Relaxed crystal structures

GeNF (R-3m), relaxed in r2SCAN+D4:
{"group": "R-3m", "cell": {"a": 3.061, "c": 28.764}, "sites": [["Ge", "6c", 0, 0, 0.2667], ["N", "6c", 0, 0, 0.3816], ["F", "6c", 0, 0, 0.2072]]}

TiNF (R-3m), relaxed in r2SCAN+D4:
{"group": "R-3m", "cell": {"a": 3.337, "c": 24.889}, "sites": [["Ti", "6c", 0, 0, 0.2813], ["N", "6c", 0, 0, 0.3726], ["F", "6c", 0, 0, 0.2109]]}

TiNF (R-3m), relaxed in r2SCAN+D4:
{"group": "R-3m", "cell": {"a": 3.327, "c": 19.618}, "sites": [["Ti", "6c", 0, 0, 0.2283], ["N", "6c", 0, 0, 0.1267], ["F", "6c", 0, 0, 0.3786]]}

SiNF (R-3m), relaxed in r2SCAN+D4:
{"group": "R-3m", "cell": {"a": 2.89, "c": 28.48}, "sites": [["Si", "6c", 0, 0, 0.2645], ["N", "6c", 0, 0, 0.3854], ["F", "6c", 0, 0, 0.2091]]}

NOF (R-3m), relaxed in r2SCAN+D4:
{"group": "R-3m", "cell": {"a": 3.649, "c": 23.463}, "sites": [["N", "6c", 0, 0, 0.2632], ["F", "6c", 0, 0, 0.3903], ["O", "6c", 0, 0, 0.2164]]}

CuNF (R-3m), relaxed in r2SCAN+D4:
{"group": "R-3m", "cell": {"a": 3.652, "c": 21.711}, "sites": [["Cu", "6c", 0, 0, 0.1076], ["N", "6c", 0, 0, 0.0259], ["F", "6c", 0, 0, 0.2017]]}

CuNF (P-3m1), relaxed in r2SCAN+D4:
{"group": "P-3m1", "cell": {"a": 3.166, "c": 8.7}, "sites": [["Cu", "2c", 0, 0, 0.2692], ["N", "2c", 0, 0, 0.0647], ["F", "2d", "1/3", "2/3", 0.3707]]}

TaON (R-3m), relaxed in r2SCAN+D4:
{"group": "R-3m", "cell": {"a": 3.308, "c": 22.345}, "sites": [["Ta", "6c", 0, 0, 0.1036], ["N", "6c", 0, 0, 0.199], ["O", "6c", 0, 0, 0.3913]]}

GeNF (R-3m), relaxed in r2SCAN+rVV10:
{"group": "R-3m", "cell": {"a": 3.061, "c": 28.514}, "sites": [["Ge", "6c", 0, 0, 0.2666], ["N", "6c", 0, 0, 0.3814], ["F", "6c", 0, 0, 0.2066]]}
